Relaxed structures: amorphous Ta55Ti32Sr13 oxide

A learned potential made each cell by melting and quenching, and DFT then relaxed it at 0 K.

A cell of the glass, with its volume free (O69Sr4Ta18Ti10), relaxed in r2SCAN+rVV10:
101
Lattice="10.9937 0 0 0 10.9937 0 0 0 10.9937" pbc="T T T"
Ta 5.806 0.382 0.221
O 3.832 0.682 0.218
O 1.689 7.959 0.189
O 7.508 10.382 0.273
O 2.207 2.347 0.466
Ti 1.723 6.153 0.53
Ti 5.454 7.8 0.472
O 1.219 10.52 0.586
O 0.078 5.196 0.696
O 9.516 8.502 0.75
O 5.082 9.509 0.787
O 6.287 4.492 1.307
O 8.518 5.451 1.432
Ta 9.848 6.686 1.402
O 10.914 1.572 1.736
Ti 8.558 10.047 1.742
Ta 1.067 9.048 1.798
Ta 3.507 1.824 1.857
O 2.75 5.541 1.865
O 5.456 0.973 1.982
O 4.302 3.441 2.011
O 5.064 6.918 1.989
O 0.621 7.086 2.215
O 8.492 0.756 2.28
Ti 4.44 5.253 2.536
O 2.596 9.227 2.635
Ti 7.504 4.337 2.722
O 7.442 9.008 2.809
O 10.431 9.827 2.754
O 9.137 3.442 2.854
O 2.011 2.784 3.038
Ta 9.842 1.733 3.293
O 9.36 6.982 3.269
Sr 4.857 9.81 3.376
O 3.388 0.759 3.528
Sr 0.668 4.885 3.64
O 7.079 5.846 3.681
O 6.62 3.15 3.922
Ta 7.758 7.585 4.138
O 0.606 0.793 4.279
O 4.117 5.33 4.291
O 9.175 0.519 4.645
Ta 2.235 1.8 4.661
Ti 10.437 10.199 4.695
O 10.339 2.972 4.932
O 5.914 8.099 4.853
O 0.834 8.916 4.918
O 9.06 8.892 5.067
O 4.059 2.807 5.25
O 3.324 8.529 5.361
O 1.718 3.541 5.506
O 6.025 0.612 5.616
Ta 5.963 2.545 5.596
O 1.875 6.122 5.585
Ti 3.144 4.591 5.76
O 7.893 7.127 6.053
O 8.764 4.846 6.301
Ta 1.62 7.904 6.272
O 7.909 2.341 6.41
Ta 4.801 8.042 6.39
O 2.278 0.943 6.451
O 6.147 4.319 6.476
Ta 9.55 3.116 6.608
O 10.379 10.247 6.829
O 10.788 7.539 6.987
Ta 9.138 8.454 7.006
O 5.123 9.612 7.227
Ta 7.309 5.554 7.301
O 7.839 10.054 7.327
Ti 1.123 0.138 7.526
O 5.577 6.609 7.548
Ta 6.198 0.266 7.622
O 10.378 1.541 7.609
O 5.396 1.985 7.57
O 3.45 4.559 7.553
O 3.208 7.305 7.568
O 1.772 9.44 7.629
O 10.145 4.143 8.24
O 8.186 7.268 8.305
Ta 9.25 0.192 8.457
O 7.641 1.061 8.761
Ta 3.925 5.944 8.866
O 9.542 9.238 8.947
O 7.673 4.802 9.006
O 1.629 0.77 9.17
Sr 3.653 2.45 9.214
O 5.29 10.905 9.312
O 5.11 4.721 9.712
O 2.391 5.522 9.916
Sr 3.034 9.649 9.874
Ta 9.766 4.385 10.044
Ti 8.651 7.938 9.973
O 10.018 0.491 10.138
O 4.335 7.441 10.07
O 0.027 3.017 10.302
O 9.68 6.449 10.255
O 5.941 2.25 10.565
Ti 6.634 3.896 10.57
O 8.425 3.34 10.809
O 7.108 7.55 10.804
Ta 0.632 1.341 10.975

A cell of the glass, with its volume free (O69Sr4Ta18Ti10), relaxed in r2SCAN+rVV10:
101
Lattice="11.0685 0 0 0 11.0685 0 0 0 11.0685" pbc="T T T"
O 10.218 5.677 0.122
Sr 4.695 2.758 0.231
O 7.402 4.078 0.477
O 4.106 8.915 0.733
Ta 8.374 2.252 0.785
Ti 7.092 7.685 0.882
O 0.336 7.926 1.009
O 1.704 9.747 0.955
Ta 3.475 10.712 1.134
O 10.408 1.949 1.165
Sr 9.421 9.964 1.16
O 3.601 6.246 1.442
O 8.874 7.634 1.527
Ta 1.161 3.026 1.62
O 2.362 1.243 1.715
O 5.123 0.159 1.947
O 7.87 0.628 1.904
O 2.842 3.852 1.876
Ta 10.264 6.314 1.892
O 6.878 9.118 1.965
O 6.66 6.443 2.092
O 0.228 4.577 2.177
Ti 7.173 4.628 2.184
O 8.112 3.016 2.561
O 5.367 4.202 2.563
Ta 1.187 8.752 2.612
Ti 3.832 5.127 2.898
O 8.861 5.463 2.901
Ta 6.671 10.752 3.045
O 10.956 10.055 3.147
O 2.694 10.264 3.212
O 0.067 7.327 3.326
O 0.88 2.295 3.415
O 2.628 7.813 3.462
O 4.01 1.786 3.7
Ta 2.284 1.021 3.784
O 8.42 10.093 3.977
Sr 7.79 7.637 4.054
Sr 9.897 3.514 4.185
O 4.82 6.414 4.163
O 5.566 9.244 4.153
O 6.327 0.833 4.501
O 2.511 4.919 4.512
Ta 4.164 8.072 4.533
Ta 10.082 10.585 4.86
O 0.918 0.185 5.052
O 9.359 1.269 5.221
Ti 4.843 1.49 5.373
O 2.766 1.531 5.656
O 7.976 6.013 5.698
O 10.116 8.881 5.737
O 10.769 5.41 5.797
Ta 1.544 4.826 6.089
O 0.695 3.028 6.155
O 5.344 2.992 6.227
O 3.681 8.181 6.332
O 8.966 3.539 6.576
O 4.636 0.22 6.705
Ti 1.18 1.302 6.679
Ta 9.156 5.475 6.941
O 10.525 11.025 6.939
Ti 9.276 1.845 7.052
O 1.84 6.442 7.092
O 5.442 5.478 7.326
O 2.815 4.048 7.389
O 9.357 7.443 7.727
Ta 10.293 9.168 7.662
Ta 4.603 3.81 7.776
O 7.863 1.321 8.016
O 2.162 0.834 8.085
Ta 2.803 7.813 8.06
O 1.022 8.851 8.174
O 10.717 1.967 8.301
O 6.637 7.818 8.295
O 8.598 9.923 8.271
O 7.792 5.096 8.45
Ta 3.998 0.27 8.479
O 10.347 5.061 8.588
O 3.456 9.519 8.622
O 4.523 2.162 8.781
Ta 6.134 6.077 9.029
O 4.087 6.817 9.028
O 5.78 10.748 9.077
Ti 8.135 8.2 9.183
Ta 7.483 0.144 9.501
O 5.186 4.461 9.611
O 10.184 8.698 9.829
Ti 9.206 4.934 9.892
O 2.139 7.671 10.098
Ta 10.919 1.589 10.157
O 0.542 10.916 10.157
O 9.373 3.1 10.295
O 7.95 6.672 10.256
Ti 0.816 8.967 10.379
O 7.586 9.398 10.524
O 3.665 0.441 10.564
O 9.159 0.644 10.563
O 6.879 1.563 10.753
O 1.266 2.738 10.756
O 5.649 6.985 10.803
Ti 3.832 7.306 11.05

A cell of the glass, with its volume free (O71Sr4Ta18Ti11), relaxed in r2SCAN+rVV10:
104
Lattice="11.2853 0 0 0 11.2853 0 0 0 11.2853" pbc="T T T"
Ti 4.934 2.323 0.102
O 9.358 9.253 0.113
O 10.511 3.246 0.165
Ta 10.867 1.301 0.28
Ta 5.253 5.21 0.435
O 4.923 7.109 0.522
Ta 2.535 0.519 0.551
O 4.71 0.475 0.964
O 0.742 11.167 0.972
O 3.193 2.392 1.255
O 5.744 3.47 1.385
O 3.5 5.126 1.452
O 6.976 8.769 1.709
O 7.553 0.282 1.841
O 10.036 5.69 1.849
Ta 5.878 10.584 1.829
Ta 10.297 3.937 1.929
O 8.404 3.338 2.035
O 1.655 8.477 2.01
O 10.172 1.532 2.072
O 1.004 3.882 2.105
O 6.336 5.777 2.094
O 4.525 9.195 2.059
Sr 10.506 7.981 2.265
Ta 2.762 3.797 2.516
Ta 5.399 7.539 2.5
O 2.758 11.257 2.545
Ti 8.446 1.396 2.859
Ta 6.858 4.006 3.062
Ti 1.802 9.714 3.201
O 3.95 6.927 3.449
O 0.025 10.001 3.541
O 5.446 11.163 3.61
O 7.036 2.239 3.814
O 3.247 2.401 3.855
O 10.533 3.549 3.928
O 5.138 4.192 3.974
O 6.541 7.919 4.011
Ti 3.826 0.667 4.143
O 8.814 0.271 4.259
O 7.932 4.868 4.285
O 2.694 4.708 4.357
O 0.535 6.58 4.54
Ti 2.457 6.578 4.545
O 2.263 8.608 4.707
O 9.222 8.754 4.773
Ta 10.171 10.433 5.098
O 2.56 11.212 5.172
O 11.016 1.031 5.382
Ta 4.219 3.433 5.458
Ta 7.655 7.738 5.511
O 4.636 1.587 5.622
Ta 10.868 3.021 5.632
O 9.136 6.408 5.987
Sr 7.043 0.993 6.075
O 1.449 2.55 6.094
O 6.639 6.215 6.061
O 6.174 3.515 6.215
Ti 11 6.419 6.166
O 2.993 6.727 6.228
O 0.562 10.05 6.181
O 9.026 3.061 6.264
Ta 7.695 4.595 6.279
O 4.279 9.183 6.439
Ta 1.374 0.623 6.647
O 11.275 4.68 6.591
Ta 2.266 8.778 6.69
O 6.925 8.829 6.801
O 9.312 10.674 6.774
O 3.765 4.35 7.064
O 0.75 7.604 7.132
O 2.746 1.397 7.808
O 2.27 10.355 7.841
Ti 5.227 8.642 7.864
O 11.271 0.942 8.004
Ti 3.8 6.08 7.97
O 7.819 4.924 8.126
O 5.272 0.911 8.208
O 3.34 7.992 8.314
O 5.563 6.706 8.37
O 7.961 0.327 8.506
Ti 9.897 11.15 8.495
O 9.339 6.95 8.617
Ti 3.578 0.117 8.856
O 10.584 9.548 8.983
O 5.018 10.018 9.063
Sr 2.303 3.346 9.165
Ta 7.498 6.475 9.231
O 2.915 5.691 9.382
Ta 6.456 0.235 9.512
O 7.048 8.393 9.459
Ta 10.113 8.024 10.004
O 3.68 1.414 10.223
O 9.764 0.577 10.301
O 4.473 3.88 10.534
O 6.697 5.341 10.522
O 6.477 1.78 10.566
O 2.817 10.448 10.559
O 0.289 7.374 10.813
O 1.307 1.778 10.851
O 8.489 7.031 10.915
Sr 2.663 7.94 10.898
O 6.583 10.35 11.097
Ti 7.616 8.754 11.265

A cell of the glass, with its volume free (O70Sr5Ta18Ti10), relaxed in r2SCAN+rVV10:
103
Lattice="11.1572 0 0 0 11.1572 0 0 0 11.1572" pbc="T T T"
Ti 3.856 6.37 0.419
Ta 6.743 2.165 0.586
O 9.383 10.079 0.632
O 6.114 0.015 0.744
Sr 10.562 1.106 0.711
O 5.928 3.881 0.721
O 7.668 6.152 0.676
Ta 2.056 8.528 0.95
O 3.587 2.578 1.103
O 0.606 3.691 1.06
Ti 0.263 5.5 1.141
O 11.057 7.999 1.096
O 7.061 8.59 1.122
O 1.878 6.547 1.246
O 3.878 8.119 1.314
O 8.226 1.194 1.49
Ta 7.654 10.329 1.552
Ti 1.935 2.731 1.872
O 4.447 5.616 1.933
Ta 4.712 3.683 2.212
O 1.191 1.262 2.414
O 10.082 5.58 2.38
Ta 8.198 6.129 2.426
O 5.901 2.172 2.455
O 1.662 8.983 2.742
O 8.996 7.86 3.044
Ta 10.809 8.503 2.988
O 2.739 3.825 3.124
O 7.673 4.495 3.338
O 7.436 10.421 3.33
O 6.687 6.691 3.55
O 10.373 10.186 3.452
Sr 4.401 7.633 3.618
Sr 7.707 1.755 4.014
O 4.902 4.315 4.143
O 0.111 7.358 4.454
O 10.041 2.497 4.557
Sr 0.691 0.609 4.738
Ti 3.142 4.283 4.95
Ta 6.697 5.283 5
O 2.654 6.093 5
O 2.518 2.389 5.252
O 0.862 4.475 5.295
Sr 8.322 9.336 5.294
O 5.09 6.392 5.543
O 6.667 3.333 5.569
Ta 10.263 3.888 5.725
O 8.709 5.063 5.675
Ti 0.973 6.429 5.709
O 6.848 0.259 5.779
O 7.433 7.081 5.967
O 5.805 8.987 5.996
O 3.632 0.074 6.083
O 10.668 10.218 6.22
O 3.895 3.866 6.684
Ta 5.437 10.771 6.709
O 1.335 7.919 6.784
Ta 3.13 1.794 6.909
O 10.685 5.814 6.972
O 6.482 5.239 7.125
Ta 5.602 7.33 7.125
O 5.099 1.708 7.219
Ti 8.674 6.481 7.227
O 9.502 8.064 7.226
O 10.305 2.921 7.289
O 1.33 1.084 7.363
Ta 6.114 3.341 7.413
Ti 11.045 9.208 7.543
O 4.167 8.654 7.748
O 4.095 6.338 8.079
O 7.739 2.793 8.154
O 1.771 5.817 8.29
Ta 2.566 7.771 8.374
O 6.158 10.703 8.43
O 2.404 2.994 8.455
O 6.98 7.325 8.5
O 1.758 9.61 8.469
Ti 0.592 2.142 8.706
O 9.074 5.288 8.738
Ta 3.416 4.612 8.804
O 3.691 0.394 8.88
Ti 11.083 5.775 8.937
O 5.146 3.941 8.993
O 10.319 10.086 9.055
O 0.196 7.665 9.237
Ta 9.167 3.354 9.261
O 0.044 3.903 9.323
O 10.057 1.687 9.483
Ti 2.197 10.87 9.782
Ta 5.161 10.908 10.103
O 1.301 1.256 10.181
O 5.895 1.6 10.157
O 2.716 7.723 10.247
O 8.759 7.954 10.205
O 5.777 9.103 10.235
Ta 10.319 8.896 10.498
O 3.063 4.939 10.585
O 5.355 6.45 10.584
Ta 6.872 7.583 10.574
O 10.652 5.798 10.773
O 8.271 3.149 10.885
O 3.47 10.378 11.045
O 0.992 9.843 11.066

A cell of the glass, with its volume free (O71Sr4Ta18Ti11), relaxed in r2SCAN+rVV10:
104
Lattice="11.0987 0 0 0 11.0987 0 0 0 11.0987" pbc="T T T"
O 4.972 0.505 0.01
O 3.581 5.107 0.014
Ti 4.816 8.506 0.105
O 3.689 2.554 0.226
O 3.09 7.93 0.188
O 0.962 2.136 0.45
O 5.806 7.029 0.392
Ta 2.131 3.839 0.477
O 8.946 3.481 0.579
O 1.131 5.509 0.568
O 7.084 9.323 0.743
Sr 7.97 0.951 0.771
Ti 7.497 7.387 0.851
O 0.609 8.283 1.169
O 0.013 0.148 1.637
Ti 4.261 1.286 1.576
O 8.103 5.843 1.796
O 4.697 9.355 1.767
Ti 10.426 9.374 1.773
O 9.242 8.017 2.081
Ta 9.034 3.99 2.341
O 5.933 0.591 2.442
O 2.774 0.675 2.402
O 1.865 3.404 2.373
Ti 6.368 9.742 2.392
Ta 0.851 1.742 2.507
O 10.596 5.149 2.539
Sr 2.455 9.105 2.482
O 4.706 2.814 2.58
O 7.531 2.849 2.728
O 10.267 2.55 2.831
O 6.87 7.844 2.777
O 8.334 10.57 2.837
O 2.181 6.781 3.441
Ta 8.438 6.973 3.568
O 0.016 9.389 3.557
Ta 6.012 2.234 3.805
Ta 0.637 5.891 3.852
O 8.44 5.054 4.055
O 1.149 1.081 4.274
O 6.258 9.803 4.347
O 10.283 7.039 4.558
O 3.051 9.84 4.649
Ta 8.09 10.743 4.714
O 4.618 1.222 4.783
O 8.483 8.636 4.843
O 7.436 1.355 4.937
O 6.045 3.809 4.9
O 1.213 4.698 5.034
Ta 2.852 0.688 5.102
O 7.061 6.672 5.11
Ti 10.502 8.984 5.185
Sr 3.665 5.342 5.275
O 4.618 7.735 5.374
O 9.815 10.742 5.534
Ta 6.343 8.424 5.75
Ta 7.491 4.782 5.795
O 2.572 2.292 6.147
O 8.973 3.658 6.096
O 0.955 8.764 6.108
Ta 3.153 8.899 6.343
O 7.289 10.21 6.523
O 2.521 7.106 6.688
O 2.676 10.885 6.783
O 5.955 5.161 7.009
O 4.935 9.51 6.962
O 8.354 5.751 7.335
O 0.022 5.95 7.333
O 2.873 4.58 7.465
O 0.161 3.023 7.632
O 6.863 7.991 7.615
Sr 9.5 1.059 7.689
Ta 9.894 4.492 7.742
O 10.144 8.545 7.678
Ta 2.058 2.936 7.848
Ta 0.884 7.552 7.834
Ti 6.602 6.213 8.33
O 2.339 9.005 8.279
Ta 6.338 10.099 8.273
O 8.453 3.096 8.398
O 5.792 0.773 8.46
O 0.44 0.213 8.754
O 3.043 1.496 8.782
O 4.843 6.618 8.905
Ti 2.162 10.821 8.89
O 4.639 3.661 9.04
O 8.148 10.185 9.027
Ta 3.59 5.284 9.237
O 1.993 6.484 9.207
O 9.783 4.833 9.546
Ta 9.476 8.818 9.48
O 5.314 9.322 9.636
O 1.893 3.782 9.655
O 0.162 7.908 9.724
Ta 4.998 1.96 9.828
O 7.074 5.251 9.796
Ti 8.151 3.826 10.003
O 9.753 1.325 10.244
O 8.411 7.533 10.239
O 6.685 2.529 10.443
O 1.989 10.704 10.629
Ti 0.132 0.56 10.736
Ti 1.438 7.142 10.973
O 10.028 9.9 10.973

A cell of the glass, with its volume free (O69Sr4Ta18Ti10), relaxed in r2SCAN+rVV10:
101
Lattice="10.9604 0 0 0 10.9604 0 0 0 10.9604" pbc="T T T"
O 0.203 5.635 0.142
O 5.548 7.556 0.201
O 3.023 6.632 0.282
O 7.718 1.376 0.375
O 10.326 1.886 0.413
O 8.503 3.849 0.377
O 9.251 8 0.372
O 4.707 1.662 0.574
O 0.998 8.365 0.611
O 3.616 9.338 0.581
O 2.145 2.744 0.694
O 6.926 5.602 0.851
O 6.222 10.26 1.081
O 1.162 0.066 1.177
Ta 2.072 4.858 1.188
Ta 10.533 7.158 1.379
Ta 2.662 8.097 1.526
Sr 9.196 10.347 1.489
Ta 6.208 1.161 1.61
Ta 0.814 1.724 1.76
Ta 6.026 6.964 1.928
Ti 7.843 4.293 2.026
O 3.63 4.515 2.029
O 6.57 3.038 2.215
O 1.418 6.421 2.163
O 0.647 3.969 2.416
O 9.4 5.894 2.51
O 4.269 7.321 2.611
O 7.352 8.008 2.681
O 10.491 8.475 2.767
O 7.566 0.515 3.083
O 10.24 1.29 3.07
O 5.067 1.039 3.237
O 6.731 5.574 3.255
O 1.713 1.626 3.527
O 8.89 3.49 3.452
O 2.184 8.453 3.513
Ta 10.546 4.689 3.903
Sr 4.769 3.581 4.073
Ti 8.076 6.782 4.077
O 4.997 9.397 4.113
Ti 8.487 1.716 4.207
O 0.417 6.266 4.526
Ti 3.811 8.109 4.532
Ta 0.429 8.416 4.518
Ta 5.931 0.03 4.658
Ti 0.422 1.081 4.678
O 0.628 10.234 4.762
O 9.353 8.007 4.889
O 9.032 5.506 5.074
O 6.873 1.762 5.173
O 4.337 6.485 5.219
O 7.389 9.879 5.196
O 0.038 3.487 5.254
O 9.458 0.74 5.381
O 6.951 7.088 5.498
O 3.726 2.426 6.064
O 5.982 4.437 6.13
O 3.206 8.823 6.065
Ti 9.957 6.768 6.342
O 5.105 0.017 6.384
O 0.393 7.965 6.375
O 0.842 1.516 6.456
Ti 7.447 8.708 6.551
Ta 5.579 6.1 6.663
O 9.024 2.59 6.864
O 5.747 8.428 7.208
Ti 2.623 1.913 7.266
Ta 10.805 3.186 7.317
O 10.452 5.199 7.287
O 8.644 7.439 7.439
Ti 9.169 0.774 7.475
Sr 6.073 2.35 7.466
Ta 4.09 9.706 7.578
O 8.681 9.835 7.567
O 2.694 0.002 7.807
O 4.042 5.703 7.819
O 1.66 3.366 7.89
O 6.45 6.003 8.449
O 10.445 1.457 8.604
O 1.439 6.119 8.613
O 7.949 1.093 8.746
O 3.855 2.167 8.843
O 3.284 8.278 8.816
O 7.645 3.494 9.061
O 10.631 7.678 9.071
O 10.235 3.769 9.249
Ta 3.084 6.42 9.227
O 4.981 10.315 9.185
Ta 10.567 5.725 9.28
Ta 8.99 8.699 9.286
O 8.74 6.091 9.69
O 7.193 8.921 9.79
Sr 1.342 10.078 9.842
Ta 7.105 5.05 9.904
O 9.826 10.17 9.981
Ta 8.963 2.267 10.092
O 2.717 4.568 10.223
O 5.343 4.127 10.255
Ta 3.87 2.997 10.467
Ti 5.571 9.351 10.617
